Relaxed crystal structures

Ba5Si8O21 (C2/c), relaxed in r2SCAN:
{"group": "C2/c", "cell": {"a": 32.902, "b": 4.706, "c": 13.919, "beta": 98.02}, "sites": [["Ba", "4a", 0, 0, 0], ["Ba", "8f", 0.1119, 0.4835, 0.4445], ["Ba", "8f", 0.2181, 0.02, 0.8836], ["Si", "8f", 0.0494, 0.0774, 0.777], ["Si", "8f", 0.0714, 0.4271, 0.1608], ["Si", "8f", 0.1651, 0.4393, 0.209], ["Si", "8f", 0.193, 0.0592, 0.6012], ["O", "4e", 0, 0.9452, 0.25], ["O", "8f", 0.0435, 0.5032, 0.0624], ["O", "8f", 0.0627, 0.4083, 0.7598], ["O", "8f", 0.0649, 0.0086, 0.3859], ["O", "8f", 0.0676, 0.0921, 0.1896], ["O", "8f", 0.1194, 0.4802, 0.1466], ["O", "8f", 0.1599, -0.0234, 0.0062], ["O", "8f", 0.1677, 0.5139, 0.3204], ["O", "8f", 0.18, 0.1109, 0.1971], ["O", "8f", 0.1957, 0.3882, 0.6458], ["O", "8f", 0.2388, -0.0089, 0.581]]}
